Relaxed crystal structures

SbP6Cl3 (P31m), relaxed in r2SCAN+rVV10:
{"group": "P31m", "cell": {"a": 5.783, "c": 8.591}, "sites": [["P", "1a", 0, 0, 0], ["P", "2b", "1/3", "2/3", -0.0049], ["P", "3c", 0.3371, 0, 0.1378], ["Sb", "1a", 0, 0, 0.4811], ["Cl", "3c", 0.6543, 0, 0.623]]}

SbAs2Se3Cl3 (P31m), relaxed in r2SCAN+rVV10:
{"group": "P31m", "cell": {"a": 6.59, "c": 7.26}, "sites": [["As", "2b", "1/3", "2/3", 0], ["Se", "3c", 0.3984, 0, 0.1833], ["Sb", "1a", 0, 0, 0.4869], ["Cl", "3c", 0.6912, 0, 0.6588]]}

B2Se3Cl3 (P6/m), relaxed in r2SCAN+rVV10:
{"group": "P6/m", "cell": {"a": 8.584, "c": 7.243}, "sites": [["B", "2c", "1/3", "2/3", 0], ["Se", "6j", 0.5551, 0.6582, 0], ["B", "2d", "1/3", "2/3", 0.5], ["Cl", "6k", 0.2813, 0.4434, 0.5]]}

B5Se9Cl3 (P1), relaxed in r2SCAN+rVV10:
{"group": "P1", "cell": {"a": 10.946, "b": 11.457, "c": 4.123, "alpha": 72.27, "beta": 80.56, "gamma": 114.06}, "sites": [["B", "1a", 0.169, 0.0386, 0], ["B", "1a", 0.9371, 0.123, 0.0719], ["B", "1a", 0.8541, 0.8175, 0.174], ["B", "1a", 0.6592, 0.3305, 0.4403], ["B", "1a", 0.3205, 0.6301, 0.1206], ["Se", "1a", 0.1384, 0.1982, -0.1772], ["Se", "1a", 0.7765, 0.9393, 0.2295], ["Se", "1a", 0.041, 0.8393, 0.1463], ["Se", "1a", 0.3541, 0.0687, 0.0316], ["Se", "1a", 0.9131, 0.2689, 0.1657], ["Se", "1a", 0.707, 0.6503, 0.1718], ["Se", "1a", 0.492, 0.3176, -0.2695], ["Se", "1a", 0.6664, 0.1603, 0.4847], ["Se", "1a", 0.8183, 0.5139, 0.1178], ["Cl", "1a", 0.3678, 0.5268, -0.0465], ["Cl", "1a", 0.4487, 0.7975, 0.039], ["Cl", "1a", 0.1454, 0.5661, 0.3694]]}

SbP2Se3Cl3 (P31m), relaxed in r2SCAN+rVV10:
{"group": "P31m", "cell": {"a": 6.287, "c": 7.852}, "sites": [["P", "2b", "1/3", "2/3", 0], ["Se", "3c", 0.3873, 0, 0.1565], ["Sb", "1a", 0, 0, 0.4978], ["Cl", "3c", 0.6768, 0, 0.6507]]}

As3SeCl (P31m), relaxed in r2SCAN+rVV10:
{"group": "P31m", "cell": {"a": 6.311, "c": 11.881}, "sites": [["As", "3c", 0.3371, 0, 0], ["As", "3c", 0.6706, 0, 0.1133], ["As", "2b", "1/3", "2/3", 0.3215], ["Se", "3c", 0.3512, 0, 0.4267], ["As", "1a", 0, 0, 0.6492], ["Cl", "3c", 0.6925, 0, 0.7358]]}

As3SeCl (P31m), relaxed in r2SCAN+D4:
{"group": "P31m", "cell": {"a": 6.309, "c": 12.111}, "sites": [["As", "3c", 0.3367, 0, 0], ["As", "3c", 0.6703, 0, 0.111], ["As", "2b", "1/3", "2/3", 0.3213], ["Se", "3c", 0.3519, 0, 0.4245], ["As", "1a", 0, 0, 0.65], ["Cl", "3c", 0.6932, 0, 0.735]]}
